Relaxed point defects in La2ZrO5 (Pnma)

Each is one defect in a periodic cell, named by the atoms that it adds and removes. Nearby atoms may have rearranged, and its site needn't be the most stable one. Unless it was free, the lattice is the bulk crystal's, which may come from another functional.

O in place of one La atom (La31O81Zr16, charge -2, atomic moments summing to 0.8 μB), loosely relaxed in r2SCAN:
128
Lattice="7.7648 -7.8136 0 7.7648 7.8136 0 0 0 16.5256" pbc="T T T"
O 8.975 -4.843 0.033
O 6.623 -2.916 0.003
O 8.956 -0.954 0.036
O 6.624 4.864 0.101
O 14.429 1.033 0.157
O 4.616 -0.986 0.542
O 12.425 -0.936 0.489
O 4.579 2.947 0.622
O 12.406 2.932 0.704
Zr 4.856 0.989 1.138
Zr 4.904 -2.951 1.214
Zr 12.579 -2.907 1.166
Zr 12.601 1.005 1.212
La 1.073 0.966 1.255
La 8.78 4.906 1.29
La 8.598 -2.923 1.429
La 8.621 1.008 1.399
O 10.905 -2.906 2.493
O 3.266 0.951 2.546
O 10.88 0.97 2.478
O 3.314 -2.871 2.647
O 6.179 0.993 2.722
O 6.263 -2.936 2.77
O 8.589 3.016 2.848
O 8.596 6.852 2.771
O 8.604 -4.97 2.873
O 8.574 -0.943 2.912
O 13.693 0.949 2.922
O 5.976 4.922 2.854
La 10.615 -4.87 4.01
La 10.618 -0.972 3.985
La 10.616 2.957 3.996
La 2.802 -0.973 4.075
La 6.735 -4.914 4.239
La 6.708 -0.956 4.25
La 14.484 -0.98 4.21
La 6.702 2.959 4.207
O 9.936 -2.923 5.443
O 4.689 -0.966 5.402
O 12.465 -1.001 5.375
O 4.698 2.932 5.399
O 12.466 2.967 5.365
O 9.892 4.871 5.434
O 2.223 1.005 5.536
O 10.024 0.993 5.507
O 7.05 -2.934 5.716
O 7.065 1.007 5.712
O 7.044 4.887 5.713
O 7.058 -6.85 5.775
La 12.435 0.973 6.825
La 4.829 -2.929 6.925
La 12.579 -2.921 6.916
La 4.734 0.993 6.931
Zr 8.675 -2.894 7.043
Zr 8.675 -6.821 7.111
Zr 8.685 0.983 7.068
Zr 8.663 4.854 7.06
O 8.395 -0.958 7.633
O 8.479 -4.848 7.677
O 8.408 2.921 7.687
O 8.505 6.82 7.687
O 5.004 -4.935 8.234
O 10.448 -2.885 8.223
O 12.758 -0.926 8.248
O 10.456 4.836 8.177
O 4.925 -0.959 8.3
O 2.664 1 8.316
O 10.428 0.968 8.252
O 4.939 2.927 8.314
O 6.876 4.86 8.648
O 6.867 -2.884 8.68
O 6.93 0.982 8.764
O 7.103 -6.83 8.875
Zr 6.781 -4.844 9.429
Zr 6.753 2.934 9.43
Zr 6.795 6.821 9.419
Zr 6.71 -0.954 9.455
La 10.578 -4.779 9.595
La 2.788 -1.071 9.56
La 10.785 -0.949 9.68
La 10.796 2.915 9.662
O 8.421 -4.516 10.566
O 8.395 6.431 10.572
O 8.405 -0.956 10.703
O 8.428 2.904 10.719
O 5.482 -4.836 10.986
O 3.069 -2.954 11.017
O 13.246 -0.989 10.98
O 10.829 -2.902 11.134
O 5.448 -0.859 11.055
O 5.516 2.936 11.058
O 10.865 0.98 11.177
O 2.664 0.974 11.258
La 8.751 -2.95 12.28
La 8.801 0.964 12.258
La 8.815 4.847 12.282
O 2.396 0.345 12.424
La 12.898 1.023 12.437
La 4.923 4.919 12.505
La 4.736 -2.811 12.634
La 4.862 1.04 12.588
O 6.863 -2.901 13.613
O 6.905 1.034 13.586
O 6.941 4.979 13.689
O 6.896 -6.883 13.824
O 9.304 -0.929 13.815
O 9.304 2.778 13.786
O 9.411 -4.517 13.91
O 2.622 -2.342 13.859
O 12.259 -0.947 13.962
O 4.603 2.972 14.039
O 12.339 2.959 14.045
O 4.752 -0.804 14.143
La 7.034 -4.895 15.043
La 6.976 -0.957 15.088
La 6.939 2.96 15.102
La 14.443 -0.91 15.24
Zr 10.673 -0.917 15.342
Zr 10.671 3 15.275
Zr 10.716 -4.821 15.364
Zr 3.124 -1.123 15.426
O 10.943 1.049 15.928
O 11.002 -2.87 15.99
O 3.15 0.979 16
O 1.193 -0.981 16.233
O 3.161 -2.988 16.349
O 6.608 1.002 16.507
O 8.914 2.942 16.492

O in place of one Zr atom (La32O81Zr15, charge -2), loosely relaxed in r2SCAN:
128
Lattice="7.7648 -7.8136 0 7.7648 7.8136 0 0 0 16.5256" pbc="T T T"
O 8.94 -4.887 0.001
O 6.642 -2.944 0.038
O 6.652 0.999 0.045
O 14.395 0.98 0.02
O 6.636 4.87 0.014
O 4.662 -0.998 0.526
O 12.438 -0.966 0.515
O 12.407 2.915 0.531
O 4.597 2.93 0.561
Zr 4.854 -2.952 1.179
Zr 4.839 0.961 1.164
Zr 12.637 0.972 1.196
Zr 4.854 4.885 1.159
La 8.655 -6.852 1.402
La 8.679 -2.934 1.397
La 8.749 0.966 1.356
La 8.678 4.873 1.401
O 3.159 0.945 2.372
O 3.236 -2.973 2.488
O 10.998 -2.849 2.475
O 11.011 0.953 2.534
O 6.149 4.837 2.743
O 6.157 -3.011 2.779
O 6.031 0.94 2.815
O 13.931 0.984 2.774
O 8.624 -4.892 2.885
O 8.6 -0.967 2.862
O 8.647 2.891 2.875
O 8.586 6.816 2.872
La 2.931 2.901 4.015
La 10.592 -1.011 4.09
La 2.855 -0.902 4.064
La 10.659 2.923 4.05
La 6.731 6.732 4.236
La 6.801 -4.866 4.266
La 6.745 -0.998 4.265
La 6.772 2.864 4.254
O 2.823 1.022 5.233
O 4.76 -1.1 5.363
O 12.478 -0.994 5.414
O 12.553 2.84 5.39
O 4.794 3.058 5.389
O 9.936 -2.969 5.473
O 10.04 4.832 5.505
O 10.056 0.964 5.554
O 7.145 0.92 5.738
O 7.129 4.805 5.666
O 7.066 -2.971 5.764
O 7.063 -7.027 5.862
O 0.475 -0.017 6.256
La 4.617 0.992 6.796
La 4.791 -2.911 6.912
La 12.574 -2.936 6.922
La 12.497 0.959 6.989
Zr 8.686 -2.987 7.146
Zr 8.72 0.956 7.122
Zr 8.714 4.865 7.054
O 7.934 6.899 7.384
O 8.473 2.944 7.63
O 8.501 -0.993 7.771
O 8.471 -4.756 8.04
O 10.506 -2.9 8.198
O 5.071 -0.933 8.245
O 4.979 -4.839 8.272
O 12.714 -1.015 8.338
O 10.479 0.999 8.292
O 5.061 2.968 8.337
O 10.4 5.028 8.262
O 2.957 0.919 8.355
O 6.889 -2.859 8.778
O 7.136 4.938 8.786
O 7.143 1.015 8.877
O 14.427 0.998 9.149
Zr 6.799 -4.847 9.43
Zr 6.786 -0.94 9.422
Zr 6.815 2.969 9.419
La 10.493 -4.952 9.464
Zr 14.483 -0.935 9.501
La 10.698 -1.015 9.658
La 3.112 -0.875 9.697
La 10.795 2.991 9.69
O 8.541 2.966 10.722
O 8.42 6.881 10.749
O 8.406 -1.003 10.813
O 8.319 -4.857 10.893
O 5.405 -4.762 11.041
O 5.46 -0.914 11.006
O 10.78 -2.97 11.125
O 13.234 -1.07 11.085
O 3.028 -2.9 11.199
O 10.81 0.978 11.156
O 3.042 1.074 11.208
O 5.75 2.973 11.15
La 8.766 1.006 12.236
La 8.727 4.905 12.208
La 8.803 -2.927 12.325
La 1.028 0.987 12.287
La 12.725 1.006 12.425
La 4.898 -2.911 12.525
La 4.935 1.028 12.507
La 4.87 4.854 12.514
O 6.934 -6.832 13.663
O 6.925 -2.917 13.691
O 1.647 -0.991 13.741
O 6.953 0.967 13.677
O 6.915 4.903 13.66
O 9.402 -4.877 13.793
O 9.424 -0.944 13.752
O 9.384 2.936 13.761
O 4.572 -0.943 14.017
O 12.329 -0.934 14.008
O 4.572 2.925 14.038
O 12.326 2.898 14.006
La 6.924 2.937 15.131
La 6.854 6.834 15.149
La 6.886 -4.885 15.158
La 6.856 -0.968 15.179
Zr 2.922 -0.985 15.327
Zr 10.704 -0.962 15.332
Zr 10.696 2.924 15.329
Zr 2.934 2.927 15.367
O 3.193 -2.942 15.947
O 10.952 -2.917 15.948
O 3.183 0.963 15.924
O 10.884 0.979 16.022
O 1.168 -0.994 16.503
O 8.932 -0.997 16.501
O 8.943 2.945 16.508

O in place of one Zr atom (La32O81Zr15, charge -4), loosely relaxed in r2SCAN:
128
Lattice="7.7648 -7.8136 0 7.7648 7.8136 0 0 0 16.5256" pbc="T T T"
O 6.616 -2.945 0.01
O 6.618 4.892 0.012
O 6.635 0.976 0.086
O 4.637 -0.983 0.549
O 12.389 -0.976 0.525
O 12.375 2.929 0.535
O 4.63 2.935 0.551
Zr 4.85 -2.933 1.183
Zr 12.613 -2.929 1.18
Zr 4.799 0.976 1.206
Zr 12.604 0.977 1.171
La 8.773 0.976 1.324
La 8.601 -6.838 1.443
La 8.647 -2.937 1.38
La 8.657 4.889 1.373
O 3.106 0.973 2.387
O 3.217 -2.972 2.484
O 10.977 -2.879 2.479
O 10.991 0.972 2.537
O 6.153 -2.922 2.744
O 13.908 0.977 2.72
O 6.144 4.871 2.747
O 8.597 -4.826 2.832
O 8.576 -0.947 2.845
O 8.581 2.902 2.842
O 8.592 6.775 2.828
O 5.959 0.977 2.878
La 10.604 -4.938 4.116
La 10.568 -1.048 4.065
La 2.828 -0.92 4.122
La 10.574 3.003 4.059
La 6.761 -4.909 4.269
La 6.725 -0.994 4.274
La 14.519 -0.957 4.263
La 6.729 2.946 4.273
O 8.061 -6.842 5.063
O 3.01 0.98 5.27
O 4.781 -1.191 5.407
O 12.42 -1.048 5.38
O 12.425 2.997 5.377
O 4.787 3.143 5.409
O 9.861 -2.976 5.457
O 9.864 4.921 5.46
O 10.039 0.98 5.551
O 7.136 0.975 5.709
O 7.083 -3.015 5.789
O 14.512 0.973 5.765
O 7.086 4.968 5.789
La 12.315 0.975 6.759
La 4.707 0.976 6.852
La 4.915 -2.958 6.987
La 4.92 4.908 6.988
Zr 8.676 0.976 7.138
Zr 8.692 -2.994 7.158
Zr 8.693 4.945 7.159
O 8.425 -1.004 7.677
O 8.425 2.955 7.679
O 8.481 -4.794 8.075
O 8.482 6.744 8.076
O 10.542 -2.853 8.198
O 10.542 4.804 8.2
O 5.163 -5.091 8.281
O 5.04 -0.968 8.333
O 12.927 -0.772 8.282
O 2.981 0.975 8.321
O 10.433 0.975 8.292
O 5.039 2.918 8.337
O 6.887 -2.892 8.81
O 7.097 0.975 8.818
O 6.887 4.843 8.814
Zr 6.797 -0.966 9.449
Zr 6.798 2.916 9.45
Zr 6.873 -4.9 9.481
La 10.584 -4.939 9.492
La 2.823 -0.925 9.492
Zr 6.874 6.853 9.48
La 10.841 -1.008 9.7
La 10.843 2.959 9.698
O 6.911 -6.837 10.199
O 8.527 -0.976 10.74
O 8.53 2.925 10.741
O 8.424 -4.708 10.896
O 8.425 6.663 10.896
O 5.394 -4.663 11.004
O 13.159 -1.2 11.003
O 10.819 -2.976 11.134
O 3.054 -2.889 11.136
O 5.675 -0.925 11.142
O 5.681 2.877 11.146
O 3 0.977 11.156
O 10.868 0.976 11.167
La 8.71 -6.835 12.133
La 12.891 0.974 12.224
La 8.83 -2.887 12.312
La 8.802 0.973 12.254
La 8.826 4.84 12.31
La 4.914 -2.885 12.495
La 4.891 0.975 12.489
La 4.911 4.838 12.494
O 6.962 -6.839 13.659
O 6.938 -2.901 13.68
O 9.449 -0.926 13.739
O 6.945 0.975 13.681
O 9.446 2.878 13.74
O 6.936 4.855 13.682
O 9.384 -4.876 13.777
O 1.627 -0.985 13.77
O 4.563 -0.945 14.032
O 12.357 -0.942 13.991
O 4.562 2.896 14.03
O 12.358 2.897 13.994
La 6.895 -4.888 15.113
La 6.882 6.841 15.119
La 6.845 -0.963 15.179
La 6.85 2.913 15.179
Zr 2.904 -0.966 15.334
Zr 10.738 -0.962 15.314
Zr 2.906 2.918 15.337
Zr 10.739 2.915 15.315
O 3.176 -2.934 15.918
O 10.949 -2.926 15.909
O 3.195 0.975 15.934
O 10.891 0.976 16.041
O 8.924 -4.896 16.51
O 1.155 -0.962 16.505
O 8.94 -0.992 16.473
O 14.359 0.98 16.518
O 8.94 2.94 16.472

O in place of one Zr atom (La32O81Zr15, charge -1, atomic moments summing to 0.9 μB), loosely relaxed in r2SCAN:
128
Lattice="7.7648 -7.8136 0 7.7648 7.8136 0 0 0 16.5256" pbc="T T T"
O 6.634 -2.944 0.043
O 14.396 0.985 0.025
O 6.623 4.866 0.014
O 6.644 1 0.061
O 4.667 -0.99 0.526
O 12.43 -0.969 0.528
O 12.387 2.919 0.547
O 4.574 2.921 0.567
Zr 12.605 -2.937 1.14
Zr 4.849 -2.946 1.173
Zr 4.838 0.963 1.182
Zr 12.635 0.974 1.188
La 8.748 0.968 1.349
La 8.677 -6.846 1.389
La 8.686 -2.927 1.376
La 8.676 4.866 1.383
O 3.172 0.925 2.432
O 3.223 -2.942 2.494
O 11.002 -2.853 2.494
O 11.013 0.937 2.54
O 6.15 4.814 2.733
O 6.14 -3.007 2.786
O 6.044 0.975 2.828
O 13.926 0.986 2.788
O 8.644 -4.887 2.878
O 8.585 -0.961 2.856
O 8.66 2.894 2.88
O 8.571 6.817 2.882
La 2.942 2.928 4.011
La 10.686 2.918 4.018
La 14.409 -1.108 4.113
La 10.556 -1.01 4.092
La 2.826 -0.939 4.064
La 6.812 -4.828 4.239
La 6.712 -0.991 4.239
La 6.8 2.874 4.273
O 2.712 1.039 5.306
O 9.897 -2.982 5.435
O 4.728 -1.076 5.363
O 12.478 -0.979 5.403
O 12.573 2.833 5.379
O 4.809 3.047 5.39
O 10.053 4.809 5.498
O 10.072 0.963 5.555
O 7.142 0.906 5.727
O 7.13 4.899 5.673
O 7.051 -2.951 5.757
O 7.162 -7.013 5.927
O 0.502 -0.033 6.183
La 4.632 0.993 6.825
La 4.808 -2.917 6.913
La 12.403 0.963 6.944
La 4.85 4.879 6.933
Zr 8.732 4.828 7.043
Zr 8.677 -2.978 7.132
Zr 8.71 0.942 7.113
O 8.138 7.04 7.367
O 8.451 2.934 7.584
O 8.497 -0.992 7.772
O 8.458 -4.751 8.027
O 10.509 -2.897 8.169
O 5.071 -0.935 8.242
O 4.999 -4.881 8.264
O 12.74 -0.982 8.326
O 2.922 0.904 8.326
O 10.455 1 8.3
O 5.06 2.965 8.349
O 10.399 5.003 8.259
O 7.127 4.955 8.714
O 6.88 -2.858 8.762
O 7.137 1.019 8.864
O 14.506 0.984 9.311
Zr 6.786 -0.943 9.424
Zr 6.83 2.971 9.425
La 10.494 -4.94 9.466
Zr 6.798 -4.84 9.452
Zr 14.461 -0.956 9.557
La 10.691 -1.024 9.654
La 3.109 -0.891 9.694
La 10.821 2.975 9.714
O 8.552 2.967 10.709
O 8.441 6.821 10.743
O 8.409 -1.002 10.806
O 8.328 -4.821 10.894
O 5.383 -4.759 11.043
O 5.463 -0.917 11.009
O 10.786 -2.976 11.113
O 13.219 -1.097 11.11
O 3.039 -2.899 11.199
O 10.815 0.961 11.158
O 3.035 1.071 11.189
O 5.773 2.978 11.155
La 8.772 0.992 12.245
La 8.751 4.889 12.238
La 8.807 -2.921 12.327
La 1.01 0.988 12.257
La 12.715 1.003 12.446
La 4.906 -2.908 12.527
La 4.932 1.019 12.499
La 4.862 4.839 12.538
O 6.935 -6.83 13.652
O 6.927 -2.908 13.69
O 9.452 -0.945 13.738
O 6.95 0.96 13.675
O 6.916 4.891 13.663
O 9.407 -4.886 13.784
O 1.624 -0.978 13.755
O 9.388 2.924 13.762
O 4.557 -0.932 14.015
O 12.339 -0.94 14.02
O 4.57 2.903 14.046
O 12.332 2.899 14.015
La 6.911 2.927 15.136
La 6.865 6.834 15.142
La 6.892 -4.88 15.15
La 6.837 -0.964 15.184
Zr 2.913 -0.98 15.331
Zr 10.708 -0.958 15.334
Zr 10.7 2.925 15.333
Zr 2.928 2.915 15.368
O 3.197 -2.937 15.948
O 10.944 -2.922 15.955
O 3.148 0.96 15.976
O 10.892 0.98 16.032
O 8.932 -4.881 16.523
O 1.16 -1 16.513
O 8.925 -0.992 16.491
O 8.94 2.946 16.505

O in place of one Zr atom (La32O81Zr15, charge -3, atomic moments summing to 0.9 μB), loosely relaxed in r2SCAN:
128
Lattice="7.7648 -7.8136 0 7.7648 7.8136 0 0 0 16.5256" pbc="T T T"
O 6.615 -2.935 0.025
O 14.368 0.979 0.02
O 6.617 4.884 0.027
O 6.631 0.976 0.089
O 12.395 -0.973 0.542
O 12.389 2.925 0.547
O 4.621 -0.98 0.555
O 4.617 2.932 0.557
Zr 4.844 -2.93 1.177
Zr 12.608 -2.932 1.176
Zr 4.803 0.976 1.207
Zr 12.617 0.976 1.191
La 8.767 0.976 1.328
La 8.643 -6.837 1.399
La 8.671 -2.925 1.364
La 8.676 4.877 1.361
O 3.122 0.975 2.42
O 3.219 -2.968 2.498
O 10.982 -2.89 2.496
O 10.996 0.974 2.552
O 8.594 -4.836 2.83
O 6.142 -2.927 2.763
O 8.584 -0.949 2.847
O 13.913 0.975 2.77
O 8.586 2.902 2.846
O 6.137 4.877 2.764
O 8.592 6.787 2.828
O 5.975 0.977 2.877
La 10.597 -4.92 4.106
La 10.566 -1.039 4.058
La 2.827 -0.941 4.109
La 10.568 2.992 4.057
La 6.742 -4.814 4.204
La 6.739 6.763 4.204
La 6.731 -0.97 4.268
La 6.734 2.922 4.269
O 8.165 -6.839 5.072
O 2.848 0.977 5.329
O 9.867 -2.971 5.446
O 4.771 -1.154 5.399
O 12.459 -1.007 5.356
O 12.461 2.956 5.355
O 4.774 3.105 5.399
O 9.868 4.92 5.448
O 10.043 0.977 5.545
O 7.131 0.975 5.707
O 6.975 -6.84 5.79
O 7.079 -3.002 5.765
O 7.079 4.954 5.766
La 12.284 0.975 6.781
La 4.674 0.976 6.868
La 4.912 -2.949 6.981
La 4.912 4.9 6.983
Zr 8.668 0.976 7.138
Zr 8.692 -2.985 7.151
Zr 8.692 4.937 7.152
O 8.42 -1 7.672
O 8.42 2.952 7.673
O 8.469 -4.783 8.063
O 8.469 6.735 8.063
O 10.536 -2.852 8.184
O 10.537 4.803 8.185
O 5.165 -5.089 8.26
O 5.034 -0.974 8.328
O 12.931 -0.773 8.26
O 2.971 0.975 8.337
O 10.433 0.975 8.285
O 5.035 2.925 8.328
O 6.881 -2.89 8.792
O 7.09 0.976 8.804
O 6.881 4.841 8.792
Zr 6.8 -0.965 9.445
Zr 6.8 2.917 9.446
Zr 6.869 -4.895 9.485
La 10.581 -4.93 9.502
La 2.817 -0.932 9.501
Zr 6.87 6.847 9.485
La 10.843 -1.011 9.695
La 10.842 2.961 9.695
O 6.889 -6.838 10.186
O 8.532 -0.975 10.733
O 8.532 2.928 10.734
O 8.421 -4.709 10.893
O 8.421 6.66 10.893
O 5.379 -4.662 10.998
O 13.144 -1.202 10.998
O 10.814 -2.969 11.138
O 3.048 -2.893 11.136
O 5.686 -0.931 11.144
O 5.688 2.883 11.145
O 2.993 0.976 11.16
O 10.868 0.975 11.167
La 8.705 -6.839 12.143
La 12.888 0.975 12.23
La 8.821 -2.891 12.314
La 8.803 0.977 12.258
La 8.822 4.844 12.314
La 4.911 -2.885 12.493
La 4.902 0.976 12.479
La 4.913 4.837 12.494
O 6.955 -6.839 13.669
O 6.932 -2.911 13.687
O 9.441 -0.929 13.747
O 6.949 0.976 13.682
O 9.441 2.882 13.749
O 6.934 4.864 13.688
O 9.395 -4.884 13.769
O 1.633 -0.978 13.768
O 4.564 -0.936 14.04
O 12.351 -0.939 13.995
O 4.562 2.887 14.038
O 12.352 2.891 13.998
La 6.881 -4.888 15.124
La 6.873 6.841 15.127
La 6.852 -0.962 15.168
La 6.852 2.914 15.168
Zr 2.908 -0.966 15.337
Zr 10.736 -0.959 15.318
Zr 2.908 2.919 15.338
Zr 10.737 2.911 15.318
O 3.18 -2.937 15.937
O 10.949 -2.924 15.933
O 3.157 0.976 15.972
O 10.895 0.976 16.053
O 8.919 -4.88 16.506
O 1.152 -0.979 16.504
O 8.938 -0.987 16.479
O 8.938 2.938 16.478

O in place of one Zr atom (La32O81Zr15, charge +1, atomic moments summing to 2.6 μB), loosely relaxed in r2SCAN:
128
Lattice="7.7648 -7.8136 0 7.7648 7.8136 0 0 0 16.5256" pbc="T T T"
O 6.613 -2.903 0.027
O 6.591 0.975 0.034
O 14.401 0.974 0.036
O 6.616 4.858 0.033
O 12.411 -0.968 0.531
O 12.417 2.923 0.525
O 4.566 -0.975 0.584
O 4.556 2.929 0.6
Zr 4.845 -2.935 1.128
Zr 12.613 -2.925 1.132
Zr 4.839 0.977 1.188
Zr 12.631 0.98 1.176
La 8.702 -2.9 1.333
La 8.705 4.844 1.337
La 8.681 -6.834 1.394
La 8.68 0.986 1.371
O 3.23 -2.974 2.523
O 10.991 -2.87 2.513
O 11.004 0.987 2.534
O 3.216 0.97 2.584
O 6.101 -2.894 2.769
O 6.134 0.984 2.779
O 13.93 0.975 2.777
O 6.09 4.853 2.782
O 8.652 -4.825 2.871
O 8.623 -0.959 2.886
O 8.619 2.921 2.887
O 8.634 6.779 2.861
La 10.718 -4.763 3.913
La 2.91 -1.104 3.951
La 10.648 -0.93 4.044
La 6.715 -4.763 4.105
La 10.625 2.918 4.069
La 6.72 6.712 4.134
La 6.74 -0.944 4.217
La 6.752 2.918 4.243
O 1.668 0.992 5.219
O 10.042 -2.935 5.443
O 4.714 -0.909 5.413
O 12.547 -0.941 5.392
O 4.722 2.846 5.421
O 12.553 2.889 5.389
O 10.099 0.995 5.549
O 10.018 4.916 5.483
O 7.257 -6.823 5.735
O 7.118 -2.931 5.698
O 7.186 0.984 5.719
O 7.1 4.9 5.729
O 8.54 -6.789 6.215
La 4.793 -2.931 6.904
La 4.833 4.855 6.937
Zr 8.764 -2.84 7.016
La 5.062 0.944 6.984
La 12.514 0.968 6.975
Zr 8.796 1.008 7.117
Zr 8.717 4.911 7.123
O 8.458 -0.963 7.645
O 8.474 2.93 7.708
O 2.836 1.033 8.024
O 8.548 6.698 8.036
O 8.378 -4.645 8.051
O 10.51 -2.885 8.192
O 10.521 4.814 8.204
O 5.002 -4.853 8.283
O 12.804 -1.01 8.256
O 10.523 0.962 8.29
O 5.051 -1.029 8.37
O 4.961 2.866 8.391
O 7.033 -2.96 8.778
O 7.022 0.96 8.784
O 6.898 4.812 8.751
O 14.503 0.965 9.076
Zr 6.821 6.809 9.436
Zr 6.7 -4.935 9.538
La 2.759 -0.987 9.505
Zr 6.853 -0.987 9.475
Zr 6.806 2.924 9.481
La 10.535 -4.849 9.567
La 10.861 -1.013 9.719
La 10.79 2.961 9.709
O 8.541 -1.003 10.718
O 8.491 2.936 10.748
O 8.327 -4.896 10.897
O 8.354 6.815 10.88
O 13.18 -1.083 11.02
O 3.023 0.978 11.004
O 5.348 -4.806 11.061
O 10.788 -3.038 11.118
O 3.017 -2.829 11.114
O 5.738 -0.958 11.155
O 10.823 0.963 11.177
O 5.676 2.91 11.158
La 8.779 -2.934 12.311
La 1.076 0.96 12.331
La 8.779 0.966 12.252
La 8.789 4.879 12.311
La 4.868 -2.877 12.527
La 4.901 0.974 12.459
La 12.712 0.952 12.475
La 4.901 4.847 12.505
O 6.922 0.976 13.641
O 6.95 -6.842 13.656
O 6.908 -2.936 13.667
O 6.92 4.885 13.676
O 9.421 -4.88 13.775
O 1.656 -0.99 13.78
O 9.399 -0.973 13.755
O 9.401 2.909 13.754
O 12.326 -0.973 14.014
O 4.555 -0.94 14.048
O 4.557 2.894 14.048
O 12.327 2.921 14.016
La 6.886 -0.954 15.119
La 6.883 2.906 15.118
La 6.865 -4.889 15.156
La 6.87 6.839 15.157
Zr 10.699 -0.962 15.334
Zr 10.702 2.908 15.331
Zr 2.925 -0.971 15.377
Zr 2.925 2.924 15.372
O 3.152 -2.945 15.999
O 10.913 -2.917 16.004
O 3.121 0.977 16.034
O 10.928 0.974 16.003
O 8.913 -4.877 16.519
O 1.15 -0.985 16.522
O 8.923 -0.954 16.496
O 8.922 2.91 16.491

La in place of one O atom (La33O79Zr16, charge +1), loosely relaxed in r2SCAN:
128
Lattice="7.7648 -7.8136 0 7.7648 7.8136 0 0 0 16.5256" pbc="T T T"
O 6.575 -2.875 0.034
O 8.891 -0.94 0
O 14.318 0.977 0.029
O 8.89 2.894 -0.001
O 6.575 4.829 0.035
O 12.392 -0.977 0.515
O 12.394 2.93 0.515
O 4.412 -0.981 0.686
O 4.411 2.934 0.686
Zr 4.812 -2.933 1.186
Zr 12.576 -2.927 1.186
Zr 4.818 0.977 1.171
Zr 12.548 0.976 1.171
La 8.638 -2.902 1.372
La 8.584 0.977 1.4
La 8.638 4.856 1.372
La 8.496 -6.836 1.467
O 3.162 -2.983 2.509
O 10.927 -2.878 2.509
O 3.113 0.977 2.468
O 10.941 0.977 2.513
O 6.069 -2.924 2.788
O 6.072 0.976 2.775
O 13.878 0.977 2.76
O 6.069 4.877 2.788
O 8.567 -4.86 2.882
O 8.548 -0.973 2.884
O 8.548 2.927 2.883
O 8.568 6.813 2.881
La 10.636 -4.859 3.934
La 2.872 -1.001 3.933
La 10.588 -0.994 4.009
La 10.587 2.948 4.01
La 6.695 -4.867 4.236
La 14.461 -0.994 4.235
La 6.708 -0.971 4.266
La 6.708 2.923 4.266
O 9.891 -2.96 5.342
O 9.891 4.915 5.342
O 4.679 -1.016 5.431
O 12.448 -1.033 5.391
O 4.679 2.969 5.43
O 12.447 2.987 5.393
O 10.031 0.977 5.509
O 2.334 0.976 5.56
O 7.044 -2.952 5.703
O 7.045 4.904 5.702
O 7.111 -6.837 5.762
O 7.032 0.977 5.77
La 4.61 0.977 6.789
La 12.403 0.976 6.786
La 4.908 -2.923 6.961
Zr 8.722 -2.933 6.962
La 4.907 4.875 6.959
Zr 8.722 4.886 6.962
Zr 8.72 -6.837 7.072
Zr 8.718 0.977 7.077
O 8.399 -1.003 7.549
O 8.399 2.956 7.549
O 8.598 -4.87 7.703
O 8.598 6.823 7.702
O 10.506 -2.821 8.122
O 10.506 4.775 8.122
O 5.067 -4.977 8.238
O 12.833 -0.885 8.236
O 10.459 0.977 8.248
O 2.716 0.978 8.398
O 5.041 -0.84 8.466
O 5.041 2.793 8.466
O 6.972 -3.024 8.641
O 6.972 4.976 8.641
O 7.185 -6.837 8.851
O 7.336 0.976 9.057
Zr 6.76 -4.919 9.433
Zr 7.064 -1.089 9.388
Zr 14.525 -0.942 9.432
Zr 7.064 3.042 9.388
La 10.443 -4.705 9.485
La 2.679 -1.153 9.483
La 10.888 -0.945 9.701
La 10.886 2.898 9.704
La 5.143 0.976 10.318
O 8.689 -1.073 10.681
O 8.688 3.025 10.682
O 8.384 -4.845 10.803
O 8.385 6.799 10.802
O 5.439 -4.944 10.975
O 13.205 -0.917 10.975
O 10.849 -2.955 11.072
O 3.083 -2.904 11.071
O 6.042 -1.246 11.167
O 10.762 0.976 11.22
O 6.042 3.2 11.167
La 8.624 0.976 12.123
La 8.851 -2.92 12.315
La 1.013 0.977 12.315
La 8.85 4.873 12.314
La 4.963 -2.842 12.455
La 4.963 4.795 12.455
La 12.622 0.976 12.556
La 4.425 0.977 13.271
O 6.943 -6.838 13.644
O 6.747 0.978 13.554
O 9.579 -4.954 13.696
O 6.999 -3.031 13.681
O 1.814 -0.906 13.697
O 6.999 4.984 13.682
O 9.298 -0.914 13.777
O 9.297 2.867 13.777
O 12.269 -0.977 14.017
O 12.269 2.93 14.017
O 4.618 -1.187 14.196
O 4.618 3.14 14.195
La 6.963 -0.994 15.067
La 6.961 2.948 15.069
La 6.742 -4.876 15.198
La 14.505 -0.984 15.2
Zr 10.644 -0.949 15.341
Zr 10.644 2.903 15.341
Zr 10.647 -4.82 15.437
Zr 2.882 -1.04 15.437
O 3.386 0.977 15.646
O 10.914 0.977 16.005
O 3.047 -2.988 16.05
O 10.811 -2.872 16.05
O 8.877 -4.933 16.506
O 1.112 -0.927 16.506
O 6.546 0.976 16.515
